Relaxed structures from a DFT study of F on C's site at the Si core of the basal 90° Shockley partial in SiC (P63mc)

They can include metastable forms and reference structures, such as a clean host or a free molecule. Learned potentials proposed many of the starting structures, and made any amorphous part.

The defect in the dipole's cell (C447FSi448, charge +1), relaxed in r2SCAN:
896
Lattice="19.5527 -20.1928 -1.5565 17.7566 20.1928 1.5522 0 0 12.3107" pbc="T T T"
Si 8.972 -2.386 -0.186
C 8.887 -5.503 -0.064
Si 30.362 -2.078 -0.052
C 17.579 -17.96 -0.025
Si 19.373 -17.34 -0.017
C 19.457 -15.448 -0.016
Si 15.95 -14.779 -0.021
Si 21.246 -14.825 -0.015
C 15.975 -12.893 -0.017
C 21.284 -12.923 -0.015
Si 14.21 -12.264 -0.017
Si 19.513 -12.287 -0.014
Si 24.852 -12.316 -0.019
C 14.205 -10.394 -0.015
C 19.519 -10.396 -0.012
C 24.863 -10.403 -0.012
Si 12.429 -9.784 -0.017
Si 17.741 -9.762 -0.012
Si 23.08 -9.764 -0.01
Si 28.431 -9.768 -0.012
C 12.41 -7.912 -0.021
C 17.717 -7.871 -0.01
C 23.069 -7.852 -0.004
C 28.437 -7.833 -0.003
Si 8.88 -7.351 -0.037
Si 14.168 -7.278 -0.013
Si 19.485 -7.242 -0.007
Si 24.848 -7.217 -0.003
Si 30.229 -7.206 -0.012
C 14.127 -5.402 -0.008
C 19.431 -5.353 -0.002
C 24.815 -5.301 0.005
C 30.248 -5.276 -0.015
Si 10.641 -4.885 -0.019
Si 5.406 -4.813 -0.023
Si 15.871 -4.746 -0.003
Si 21.194 -4.712 0
Si 26.596 -4.668 0.02
Si 32.075 -4.682 -0.012
C 10.651 -3.054 -0.008
C 5.487 -2.927 -0.021
C 15.772 -2.856 0.006
C 21.083 -2.816 0.002
C 32.141 -2.774 -0.02
Si 13.987 -2.252 0.006
Si 3.787 -2.239 0.008
Si 19.263 -2.2 0.004
Si 24.627 -2.125 0.026
C 13.787 -0.365 0.031
C 19.065 -0.315 0.009
C 24.326 -0.256 -0.005
C 36.005 -0.3 -0.013
C 26.533 -2.711 0.079
C 4.052 -0.347 0.067
Si 5.931 0.242 0.12
Si 11.992 0.229 0.073
Si 27.481 0.551 0.315
Si 9.406 0.204 1.202
Si 29.863 0.534 1.326
C 8.069 -3.028 1.361
C 8.97 2.095 1.413
C 20.231 -17.98 1.525
C 22.121 -15.468 1.526
C 16.807 -15.427 1.517
Si 23.921 -14.855 1.52
Si 18.588 -14.806 1.521
C 13.327 -12.876 1.521
C 18.624 -12.91 1.524
C 23.953 -12.943 1.522
Si 16.86 -12.274 1.523
Si 22.178 -12.3 1.525
C 11.549 -10.406 1.523
C 16.86 -10.393 1.525
C 22.188 -10.4 1.528
C 27.538 -10.412 1.526
Si 9.772 -9.804 1.52
Si 15.084 -9.77 1.525
Si 20.405 -9.765 1.528
Si 25.757 -9.766 1.528
C 9.763 -7.941 1.509
C 15.061 -7.889 1.525
C 20.385 -7.865 1.532
C 25.754 -7.841 1.536
Si 11.527 -7.321 1.524
Si 16.821 -7.254 1.53
Si 22.159 -7.235 1.535
Si 27.54 -7.206 1.542
C 6.254 -5.457 1.514
C 11.506 -5.461 1.529
C 16.769 -5.37 1.535
C 22.11 -5.339 1.54
Si 8.026 -4.877 1.456
Si 13.239 -4.784 1.53
Si 18.522 -4.727 1.538
Si 23.878 -4.693 1.546
Si 29.366 -4.658 1.531
C 2.884 -2.871 1.538
C 13.166 -2.894 1.544
C 18.411 -2.834 1.543
C 29.374 -2.701 1.522
Si 6.37 -2.359 1.524
Si 11.394 -2.309 1.527
Si 16.608 -2.216 1.547
Si 21.932 -2.183 1.546
Si 33.1 -2.161 1.518
C 1.341 -0.317 1.545
C 21.718 -0.3 1.542
C 33.345 -0.271 1.487
Si 19.907 0.326 1.548
Si 35.156 0.343 1.516
Si 25.224 0.493 1.451
C 3.354 2.193 1.547
C 19.738 2.218 1.548
C 30.105 2.373 1.504
Si 5.184 2.794 1.542
Si 10.755 2.757 1.516
Si 16.158 2.822 1.55
Si 21.482 2.861 1.546
Si 31.881 2.932 1.512
C 5.25 4.695 1.534
C 10.69 4.66 1.532
C 16.071 4.713 1.545
C 21.405 4.745 1.548
C 31.933 4.806 1.526
Si 7.058 5.304 1.508
Si 12.472 5.315 1.541
Si 17.841 5.355 1.545
Si 28.434 5.469 1.537
C 7.078 7.227 1.528
C 12.445 7.227 1.542
C 17.8 7.25 1.544
C 23.123 7.276 1.546
C 28.429 7.329 1.537
Si 10.655 7.852 1.539
Si 16.014 7.87 1.544
Si 21.344 7.885 1.544
Si 26.653 7.919 1.544
C 10.657 9.773 1.544
C 16.006 9.766 1.544
C 21.329 9.762 1.542
C 26.643 9.777 1.535
Si 14.228 10.404 1.545
Si 19.558 10.395 1.543
Si 24.867 10.384 1.538
C 14.247 12.314 1.549
C 19.57 12.286 1.543
C 24.864 12.25 1.533
Si 16.038 12.931 1.546
Si 21.345 12.898 1.54
C 16.089 14.827 1.548
C 21.386 14.78 1.541
Si 17.888 15.451 1.547
Si 16.25 17.998 1.547
C 27.534 -5.269 1.559
C 23.77 -2.794 1.551
Si 27.517 -2.399 1.63
C 11.156 -0.42 1.594
C 16.396 -0.33 1.564
Si 3.151 0.302 1.563
Si 14.573 0.286 1.586
C 14.387 2.179 1.553
C 24.961 2.341 1.553
Si 26.691 2.97 1.585
C 26.683 4.83 1.573
Si 23.155 5.397 1.551
C 17.997 17.348 1.552
C 6.744 -0.524 1.756
C 8.276 -0.527 2.47
F 27.902 -0.649 2.629
Si 8.806 -2.357 2.905
C 30.672 -0.194 2.916
Si 8.88 -7.338 3.043
C 8.876 -5.479 3.018
Si 10.615 -4.829 3.049
C 24.449 -0.257 3.028
Si 32.498 0.385 3
Si 7.944 2.717 2.971
C 7.956 4.64 3.026
C 17.569 -17.96 3.051
Si 19.366 -17.34 3.06
C 19.453 -15.448 3.061
Si 15.956 -14.773 3.059
Si 21.243 -14.825 3.062
C 15.979 -12.891 3.061
C 21.282 -12.923 3.063
Si 14.21 -12.271 3.062
Si 19.512 -12.288 3.064
Si 24.854 -12.319 3.059
C 14.207 -10.4 3.063
C 19.518 -10.397 3.067
C 24.864 -10.405 3.067
Si 12.432 -9.79 3.061
Si 17.74 -9.764 3.066
Si 23.078 -9.768 3.068
Si 28.431 -9.768 3.068
C 12.416 -7.923 3.057
C 17.716 -7.873 3.069
C 23.064 -7.859 3.074
C 28.436 -7.834 3.08
Si 14.171 -7.279 3.062
Si 19.484 -7.244 3.072
Si 24.842 -7.226 3.078
Si 30.227 -7.205 3.076
C 14.13 -5.403 3.065
C 19.43 -5.354 3.077
C 24.803 -5.322 3.085
C 30.244 -5.273 3.081
Si 5.406 -4.819 3.063
Si 15.87 -4.744 3.074
Si 21.191 -4.714 3.08
Si 26.579 -4.691 3.119
Si 32.071 -4.68 3.071
C 5.493 -2.941 3.071
C 10.573 -2.935 3.057
C 15.769 -2.851 3.083
C 21.078 -2.82 3.084
C 26.512 -2.772 3.138
C 32.134 -2.773 3.064
Si 3.782 -2.249 3.077
Si 13.978 -2.246 3.088
Si 19.26 -2.201 3.083
Si 24.65 -2.145 3.074
Si 30.355 -2.077 3.057
C 3.971 -0.351 3.105
C 13.702 -0.364 3.143
C 19.056 -0.316 3.08
C 35.993 -0.299 3.063
Si 5.766 0.239 3.143
Si 0.501 0.322 3.086
Si 17.252 0.312 3.091
Si 22.574 0.353 3.06
C 6.07 2.13 3.065
C 11.665 2.121 3.087
C 17.077 2.204 3.086
C 22.374 2.238 3.085
C 27.557 2.302 3.14
C 32.7 2.271 3.051
Si 2.489 2.829 3.088
Si 13.456 2.783 3.092
Si 18.832 2.842 3.083
Si 24.093 2.91 3.097
Si 34.485 2.877 3.061
Si 29.301 3.002 3.069
C 13.38 4.682 3.083
C 18.746 4.729 3.083
C 24.044 4.783 3.095
C 29.303 4.849 3.072
Si 9.761 5.277 3.066
Si 15.16 5.335 3.085
Si 20.505 5.371 3.084
Si 25.791 5.438 3.098
Si 31.077 5.446 3.07
C 9.759 7.207 3.076
C 15.123 7.24 3.083
C 20.466 7.259 3.082
C 25.774 7.304 3.085
Si 7.978 7.857 3.071
Si 13.334 7.861 3.083
Si 18.685 7.877 3.082
Si 23.997 7.901 3.083
Si 29.312 7.926 3.076
C 13.33 9.77 3.084
C 18.672 9.765 3.082
C 23.984 9.767 3.078
Si 11.552 10.419 3.083
Si 16.898 10.4 3.083
Si 22.211 10.389 3.08
C 11.563 12.348 3.088
C 16.916 12.299 3.084
C 22.215 12.269 3.079
Si 18.698 12.918 3.083
Si 23.988 12.868 3.072
Si 13.362 12.956 3.086
C 18.749 14.808 3.084
C 13.399 14.862 3.086
Si 20.536 15.427 3.082
Si 15.215 15.472 3.085
C 15.311 17.373 3.083
Si 18.907 17.98 3.09
Si 11.822 0.221 3.189
Si 27.886 0.601 3.795
Si 8.339 0.213 4.292
C 8.055 -3.007 4.495
Si 30.013 0.56 4.507
C 8.798 2.081 4.502
C 20.229 -17.978 4.597
Si 22.038 -17.361 4.604
C 22.12 -15.466 4.6
C 16.807 -15.43 4.597
Si 23.92 -14.853 4.595
Si 18.587 -14.807 4.601
C 13.324 -12.884 4.6
C 18.624 -12.912 4.603
C 23.953 -12.942 4.598
Si 16.859 -12.276 4.602
Si 22.178 -12.3 4.602
C 11.55 -10.407 4.598
C 16.859 -10.394 4.605
C 22.188 -10.4 4.607
C 27.537 -10.414 4.603
Si 9.772 -9.806 4.595
Si 15.084 -9.77 4.602
Si 20.406 -9.764 4.606
Si 25.757 -9.765 4.608
C 9.764 -7.944 4.581
C 15.06 -7.887 4.603
C 20.387 -7.863 4.61
C 25.754 -7.842 4.616
Si 11.526 -7.319 4.587
Si 16.821 -7.254 4.607
Si 22.161 -7.232 4.614
Si 27.539 -7.199 4.626
C 6.254 -5.463 4.595
C 11.505 -5.455 4.582
C 16.768 -5.369 4.612
C 22.114 -5.333 4.619
C 27.525 -5.267 4.647
Si 8.018 -4.867 4.555
Si 13.245 -4.795 4.604
Si 18.521 -4.726 4.616
Si 23.886 -4.685 4.626
Si 29.326 -4.609 4.617
C 2.885 -2.866 4.617
C 13.18 -2.915 4.616
C 18.41 -2.833 4.622
C 23.794 -2.779 4.626
C 29.312 -2.626 4.61
Si 11.413 -2.363 4.627
Si 6.374 -2.3 4.607
Si 16.61 -2.216 4.622
Si 21.939 -2.178 4.62
Si 33.103 -2.164 4.594
C 1.356 -0.317 4.632
C 16.411 -0.33 4.629
C 21.705 -0.296 4.592
C 33.312 -0.269 4.563
Si 14.599 0.288 4.644
Si 19.898 0.327 4.61
Si 35.139 0.344 4.591
Si 25.099 0.375 4.648
C 3.368 2.187 4.629
C 14.403 2.181 4.626
C 19.729 2.218 4.621
C 24.964 2.273 4.642
C 30.157 2.405 4.608
Si 10.686 2.684 4.6
Si 5.203 2.78 4.625
Si 16.166 2.825 4.624
Si 21.471 2.861 4.621
Si 31.906 2.954 4.604
C 10.657 4.619 4.611
C 5.257 4.685 4.614
C 16.076 4.714 4.622
C 21.401 4.746 4.621
C 26.674 4.819 4.637
C 31.946 4.819 4.609
Si 7.065 5.29 4.588
Si 12.455 5.295 4.618
Si 17.844 5.356 4.622
Si 23.147 5.409 4.622
Si 28.433 5.45 4.622
C 7.08 7.219 4.606
C 12.437 7.216 4.619
C 17.801 7.251 4.622
C 23.119 7.283 4.62
C 28.428 7.316 4.616
Si 10.653 7.852 4.616
Si 16.015 7.871 4.621
Si 21.342 7.887 4.621
Si 26.653 7.915 4.62
C 10.656 9.773 4.62
C 16.006 9.767 4.621
C 21.328 9.764 4.619
C 26.644 9.774 4.612
Si 14.229 10.406 4.621
Si 19.557 10.395 4.621
Si 24.868 10.384 4.615
C 14.247 12.316 4.622
C 19.569 12.286 4.621
C 24.865 12.254 4.61
Si 16.038 12.933 4.622
Si 21.345 12.897 4.618
C 16.088 14.83 4.622
C 21.385 14.778 4.619
Si 17.887 15.453 4.623
C 17.994 17.352 4.627
Si 16.244 17.999 4.622
Si 27.359 -2.099 4.721
C 6.593 -0.404 4.685
Si 3.178 0.297 4.661
Si 26.668 2.965 4.678
C 11.026 -0.533 4.838
C 26.839 -0.267 4.947
C 9.483 -0.554 5.513
Si 8.972 -2.386 5.97
C 17.584 -17.962 6.129
Si 19.375 -17.34 6.138
C 19.458 -15.448 6.139
Si 15.945 -14.789 6.136
Si 21.246 -14.825 6.141
C 15.972 -12.9 6.139
C 21.284 -12.923 6.142
Si 14.208 -12.267 6.137
Si 19.513 -12.288 6.141
Si 24.853 -12.316 6.137
C 14.205 -10.396 6.139
C 19.519 -10.396 6.144
C 24.863 -10.404 6.145
Si 12.429 -9.784 6.137
Si 17.741 -9.763 6.143
Si 23.08 -9.763 6.146
Si 28.432 -9.77 6.144
C 12.41 -7.912 6.134
C 17.717 -7.871 6.146
Si 8.88 -7.352 6.118
Si 14.169 -7.278 6.142
Si 19.485 -7.242 6.15
Si 30.23 -7.21 6.142
C 8.887 -5.503 6.091
C 14.127 -5.402 6.147
C 30.252 -5.29 6.136
Si 10.641 -4.885 6.136
Si 5.405 -4.813 6.132
Si 32.076 -4.688 6.142
C 10.651 -3.055 6.147
C 5.487 -2.927 6.134
C 32.155 -2.783 6.132
Si 30.372 -2.111 6.126
C 24.223 -0.268 6.146
C 35.996 -0.3 6.127
C 30.668 -0.22 6.074
Si 32.509 0.378 6.115
C 11.693 2.122 6.143
C 32.704 2.263 6.141
Si 7.955 2.721 6.09
Si 34.487 2.874 6.147
C 7.96 4.643 6.126
Si 9.761 5.28 6.146
Si 7.978 7.857 6.148
C 23.07 -7.851 6.151
C 28.44 -7.84 6.155
Si 24.85 -7.211 6.156
C 19.431 -5.351 6.155
C 24.819 -5.299 6.166
Si 15.871 -4.745 6.152
Si 21.193 -4.71 6.158
Si 26.605 -4.641 6.209
C 15.773 -2.855 6.162
C 21.081 -2.813 6.161
Si 13.987 -2.252 6.162
Si 3.786 -2.239 6.162
Si 19.262 -2.198 6.161
Si 24.629 -2.126 6.196
C 13.788 -0.364 6.186
C 4.053 -0.347 6.221
C 19.063 -0.312 6.163
Si 11.993 0.229 6.228
Si 0.493 0.324 6.154
Si 17.246 0.312 6.172
Si 22.483 0.348 6.152
C 6.1 2.139 6.181
C 17.074 2.204 6.167
C 22.349 2.242 6.16
C 27.519 2.339 6.226
Si 13.469 2.795 6.156
Si 18.831 2.84 6.164
Si 24.065 2.934 6.162
Si 29.273 2.955 6.169
C 13.385 4.689 6.158
C 18.747 4.727 6.162
C 24.033 4.8 6.157
C 29.296 4.823 6.159
Si 15.163 5.338 6.159
Si 20.506 5.37 6.162
Si 25.786 5.439 6.174
Si 31.068 5.433 6.151
C 9.76 7.209 6.154
C 15.125 7.241 6.16
C 20.466 7.259 6.16
C 25.773 7.305 6.159
Si 13.335 7.86 6.157
Si 18.685 7.877 6.161
Si 23.995 7.9 6.159
Si 29.312 7.926 6.153
C 13.332 9.768 6.159
C 18.672 9.765 6.16
C 23.984 9.767 6.155
Si 11.554 10.414 6.159
Si 16.898 10.4 6.16
Si 22.211 10.388 6.157
C 11.568 12.337 6.162
C 16.915 12.3 6.16
C 22.215 12.268 6.156
Si 18.697 12.919 6.16
Si 23.989 12.865 6.151
Si 13.364 12.953 6.161
C 18.748 14.81 6.161
C 13.404 14.857 6.16
Si 20.536 15.43 6.16
Si 15.215 15.472 6.161
C 15.313 17.373 6.158
Si 18.908 17.981 6.168
C 26.549 -2.714 6.281
Si 5.931 0.242 6.275
Si 27.14 0.532 6.618
Si 9.406 0.204 7.357
C 8.069 -3.028 7.516
Si 8.026 -4.876 7.611
C 33.371 -0.278 7.638
Si 25.059 0.537 7.607
C 8.97 2.095 7.568
C 20.235 -17.979 7.68
C 22.122 -15.467 7.681
C 16.812 -15.427 7.673
Si 23.922 -14.854 7.676
Si 18.59 -14.805 7.676
C 13.328 -12.873 7.676
C 18.625 -12.91 7.679
C 23.954 -12.942 7.677
Si 16.86 -12.276 7.677
Si 22.179 -12.299 7.68
C 11.549 -10.403 7.676
C 16.86 -10.394 7.679
C 22.189 -10.398 7.684
C 27.538 -10.413 7.682
Si 9.771 -9.804 7.675
Si 15.084 -9.77 7.678
Si 20.406 -9.763 7.684
Si 25.758 -9.763 7.684
C 9.762 -7.941 7.664
C 15.061 -7.888 7.679
C 20.387 -7.863 7.688
C 25.758 -7.839 7.692
Si 11.527 -7.321 7.679
Si 16.821 -7.253 7.685
Si 22.161 -7.231 7.69
Si 27.545 -7.199 7.698
C 6.253 -5.456 7.669
C 11.506 -5.461 7.684
C 16.769 -5.369 7.69
C 22.112 -5.334 7.697
C 27.553 -5.278 7.716
Si 13.239 -4.784 7.686
Si 18.522 -4.725 7.694
Si 23.882 -4.684 7.704
Si 29.38 -4.661 7.691
C 2.883 -2.871 7.692
C 13.166 -2.894 7.699
C 18.411 -2.832 7.7
C 23.768 -2.788 7.716
C 29.452 -2.763 7.688
Si 6.37 -2.359 7.679
Si 11.394 -2.309 7.682
Si 16.609 -2.215 7.703
Si 21.932 -2.177 7.706
Si 33.117 -2.171 7.673
C 11.156 -0.42 7.749
C 1.339 -0.317 7.694
C 16.399 -0.329 7.721
C 21.694 -0.295 7.71
Si 3.15 0.302 7.716
Si 14.574 0.286 7.743
Si 19.896 0.328 7.71
Si 35.169 0.34 7.666
Si 29.939 0.399 7.663
C 3.354 2.193 7.7
C 14.387 2.179 7.708
C 19.73 2.219 7.705
C 30.091 2.292 7.698
C 24.909 2.392 7.715
Si 5.183 2.794 7.696
Si 10.755 2.757 7.671
Si 16.159 2.822 7.706
Si 21.472 2.864 7.704
Si 31.868 2.902 7.685
C 5.25 4.695 7.689
C 10.69 4.66 7.687
C 16.073 4.713 7.701
C 21.402 4.747 7.703
C 26.669 4.849 7.721
C 31.925 4.786 7.688
Si 7.058 5.304 7.664
Si 12.472 5.315 7.696
Si 17.843 5.354 7.701
Si 23.15 5.404 7.707
Si 28.429 5.467 7.693
C 7.078 7.227 7.683
C 12.445 7.227 7.697
C 17.801 7.25 7.7
C 23.121 7.281 7.7
C 28.427 7.328 7.69
Si 10.656 7.851 7.694
Si 16.015 7.87 7.699
Si 21.343 7.886 7.699
Si 26.652 7.92 7.696
C 10.658 9.772 7.699
C 16.006 9.766 7.699
C 21.328 9.764 7.697
C 26.643 9.778 7.689
Si 14.228 10.404 7.699
Si 19.557 10.396 7.698
Si 24.866 10.383 7.693
C 14.246 12.313 7.7
C 19.569 12.287 7.698
C 24.863 12.25 7.688
Si 16.037 12.932 7.699
Si 21.345 12.898 7.695
C 16.088 14.828 7.699
C 21.385 14.78 7.695
Si 17.886 15.451 7.7
C 17.995 17.349 7.703
Si 16.246 17.998 7.696
Si 27.66 -2.105 7.78
Si 26.662 2.997 7.755
C 6.744 -0.524 7.911
C 28.178 -0.253 7.907
C 8.276 -0.527 8.625
Si 8.806 -2.357 9.06
C 30.837 -0.244 9.141
Si 7.944 2.717 9.126
C 17.583 -17.96 9.208
Si 19.374 -17.338 9.216
C 19.456 -15.446 9.216
Si 15.959 -14.771 9.212
Si 21.245 -14.823 9.217
C 15.981 -12.889 9.216
C 21.283 -12.921 9.218
Si 14.213 -12.264 9.215
Si 19.513 -12.287 9.218
Si 24.855 -12.317 9.214
C 14.207 -10.395 9.217
C 19.519 -10.395 9.222
C 24.865 -10.404 9.222
Si 12.432 -9.788 9.215
Si 17.741 -9.763 9.22
Si 23.082 -9.762 9.223
Si 28.432 -9.768 9.223
C 12.416 -7.922 9.213
C 17.717 -7.872 9.223
C 23.072 -7.849 9.228
C 28.44 -7.837 9.235
Si 8.88 -7.338 9.199
Si 14.171 -7.279 9.217
Si 19.484 -7.242 9.227
Si 24.853 -7.208 9.23
Si 30.232 -7.209 9.234
C 8.875 -5.478 9.174
C 14.13 -5.403 9.221
C 19.43 -5.353 9.232
C 24.826 -5.295 9.236
C 30.257 -5.289 9.243
Si 5.406 -4.818 9.218
Si 10.615 -4.829 9.204
Si 15.87 -4.744 9.229
Si 21.192 -4.711 9.235
Si 32.085 -4.695 9.228
Si 26.614 -4.629 9.239
C 5.492 -2.941 9.226
C 10.573 -2.935 9.212
C 15.769 -2.851 9.239
C 21.077 -2.818 9.242
C 32.179 -2.798 9.228
Si 3.781 -2.249 9.232
Si 13.978 -2.246 9.244
Si 19.261 -2.199 9.241
Si 24.679 -2.124 9.22
Si 30.416 -2.106 9.214
C 19.057 -0.315 9.246
C 36.007 -0.3 9.216
C 24.416 -0.241 9.198
Si 0.508 0.322 9.239
Si 22.561 0.358 9.23
Si 32.58 0.368 9.188
C 6.069 2.13 9.22
C 11.666 2.121 9.243
C 17.077 2.205 9.244
C 22.361 2.244 9.247
C 32.72 2.262 9.215
Si 2.491 2.83 9.242
Si 13.457 2.783 9.248
Si 18.832 2.843 9.243
Si 34.496 2.877 9.219
Si 29.285 3.014 9.229
C 7.956 4.641 9.181
C 13.38 4.682 9.238
C 18.747 4.729 9.241
C 29.305 4.863 9.224
Si 9.761 5.277 9.221
Si 15.161 5.335 9.24
Si 20.506 5.372 9.242
Si 31.076 5.448 9.225
C 9.759 7.207 9.232
C 15.124 7.239 9.239
C 20.467 7.26 9.239
C 25.771 7.316 9.239
Si 7.978 7.857 9.227
Si 13.335 7.86 9.238
Si 18.685 7.878 9.238
Si 23.994 7.905 9.239
Si 29.313 7.93 9.228
C 13.332 9.769 9.239
C 18.672 9.765 9.237
C 23.982 9.77 9.233
Si 11.553 10.417 9.239
Si 16.898 10.4 9.238
Si 22.21 10.39 9.235
C 11.565 12.344 9.243
C 16.915 12.299 9.238
C 22.214 12.27 9.234
Si 18.697 12.918 9.237
Si 23.988 12.869 9.227
Si 13.364 12.952 9.239
C 18.748 14.809 9.238
C 13.405 14.854 9.239
Si 20.535 15.427 9.237
Si 15.218 15.469 9.239
C 15.323 17.367 9.237
Si 18.906 17.98 9.243
C 26.57 -2.694 9.253
C 3.969 -0.35 9.26
C 13.702 -0.364 9.299
Si 5.764 0.239 9.298
Si 11.822 0.221 9.344
Si 17.253 0.312 9.251
C 27.538 2.379 9.292
Si 24.073 2.934 9.265
C 24.035 4.802 9.258
Si 25.783 5.453 9.255
Si 27.905 0.571 9.588
Si 8.339 0.213 10.447
Si 30.005 0.564 10.59
C 9.763 -7.942 10.737
Si 11.526 -7.319 10.743
C 11.505 -5.455 10.737
Si 8.018 -4.867 10.71
C 8.055 -3.006 10.65
C 33.378 -0.277 10.738
C 8.797 2.081 10.657
Si 7.065 5.291 10.743
C 20.232 -17.977 10.755
Si 22.04 -17.36 10.761
C 22.121 -15.465 10.755
C 16.811 -15.426 10.751
Si 23.921 -14.853 10.751
Si 18.59 -14.805 10.755
C 13.329 -12.87 10.753
C 18.625 -12.91 10.757
C 23.953 -12.941 10.752
Si 16.861 -12.273 10.757
Si 22.178 -12.299 10.757
C 11.549 -10.403 10.755
C 16.86 -10.392 10.759
C 22.189 -10.398 10.761
C 27.538 -10.413 10.758
Si 9.772 -9.804 10.751
Si 15.084 -9.768 10.757
Si 20.407 -9.763 10.761
Si 25.758 -9.763 10.761
C 15.06 -7.886 10.759
C 20.389 -7.862 10.765
C 25.757 -7.837 10.769
Si 16.82 -7.253 10.762
Si 22.164 -7.229 10.767
Si 27.54 -7.193 10.771
C 6.254 -5.462 10.751
C 16.768 -5.369 10.768
C 22.119 -5.33 10.772
C 27.53 -5.253 10.785
Si 13.245 -4.795 10.76
Si 18.521 -4.726 10.771
Si 23.892 -4.677 10.77
Si 29.335 -4.605 10.763
C 2.886 -2.866 10.774
C 13.18 -2.915 10.771
C 18.409 -2.834 10.778
C 23.806 -2.772 10.773
C 29.331 -2.624 10.755
Si 11.413 -2.363 10.782
Si 6.373 -2.3 10.762
Si 16.609 -2.216 10.779
Si 21.947 -2.177 10.774
Si 33.125 -2.167 10.756
Si 27.397 -2.062 10.828
C 6.592 -0.403 10.84
C 1.357 -0.317 10.79
C 16.41 -0.33 10.787
C 21.724 -0.296 10.769
Si 3.179 0.297 10.818
Si 14.598 0.288 10.8
Si 19.908 0.327 10.777
Si 35.171 0.342 10.757
Si 25.167 0.393 10.779
C 3.369 2.187 10.785
C 14.403 2.181 10.782
C 19.732 2.218 10.782
C 24.976 2.285 10.788
C 30.157 2.415 10.752
Si 10.685 2.684 10.755
Si 5.204 2.78 10.781
Si 16.166 2.825 10.781
Si 21.474 2.862 10.784
Si 26.676 2.99 10.812
Si 31.908 2.954 10.753
C 10.657 4.619 10.767
C 5.257 4.685 10.769
C 16.076 4.714 10.778
C 21.402 4.747 10.782
C 26.669 4.846 10.79
C 31.95 4.823 10.761
Si 12.455 5.295 10.773
Si 17.844 5.356 10.779
Si 23.148 5.412 10.788
Si 28.428 5.472 10.767
C 7.08 7.219 10.761
C 12.437 7.216 10.775
C 17.802 7.251 10.777
C 23.119 7.286 10.781
C 28.427 7.332 10.767
Si 10.654 7.852 10.772
Si 16.016 7.871 10.777
Si 21.342 7.889 10.778
Si 26.651 7.92 10.776
C 10.658 9.773 10.776
C 16.006 9.767 10.777
C 21.327 9.765 10.775
C 26.642 9.778 10.768
Si 14.229 10.405 10.777
Si 19.556 10.396 10.776
Si 24.866 10.386 10.77
C 14.247 12.315 10.779
C 19.568 12.286 10.776
C 24.864 12.256 10.765
Si 16.038 12.931 10.778
Si 21.344 12.897 10.774
C 16.089 14.827 10.778
C 21.384 14.778 10.774
Si 17.888 15.451 10.779
C 17.999 17.349 10.783
Si 16.251 17.997 10.778
C 26.943 -0.229 10.942
C 11.025 -0.533 10.993
C 9.482 -0.554 11.668
C 30.701 -0.201 12.171
Si 7.955 2.721 12.245
Si 0.498 0.324 12.317
Si 17.247 0.311 12.329
Si 22.542 0.351 12.315
Si 32.525 0.382 12.25
C 6.1 2.139 12.337
C 11.692 2.122 12.299
C 17.075 2.204 12.323
C 22.371 2.241 12.319
C 32.713 2.269 12.288
C 27.538 2.404 12.348
Si 13.468 2.795 12.311
Si 18.832 2.84 12.321
Si 24.093 2.918 12.318
Si 34.494 2.877 12.298
Si 29.285 3.02 12.286
C 7.96 4.643 12.281
C 13.385 4.689 12.313
C 18.747 4.727 12.319
C 24.043 4.789 12.32
C 29.304 4.868 12.3
Si 9.761 5.281 12.301
Si 15.163 5.339 12.315
Si 20.506 5.371 12.32
Si 25.793 5.438 12.333
Si 31.077 5.453 12.299
C 9.76 7.21 12.309
C 15.125 7.241 12.315
C 20.466 7.259 12.317
C 25.775 7.306 12.32
Si 7.978 7.858 12.304
Si 13.335 7.86 12.313
Si 18.685 7.878 12.317
Si 23.997 7.901 12.318
Si 29.313 7.93 12.307
C 13.333 9.768 12.315
C 18.672 9.765 12.315
C 23.984 9.768 12.311
Si 11.554 10.414 12.317
Si 16.898 10.4 12.316
Si 22.211 10.389 12.313
C 11.569 12.336 12.323
C 16.915 12.299 12.317
C 22.215 12.268 12.311
Si 18.697 12.919 12.316
Si 23.989 12.866 12.306
Si 13.366 12.951 12.321
C 18.748 14.809 12.317
C 13.409 14.853 12.324
Si 20.536 15.43 12.316
Si 15.221 15.468 12.319
C 15.328 17.366 12.32
Si 18.909 17.98 12.326
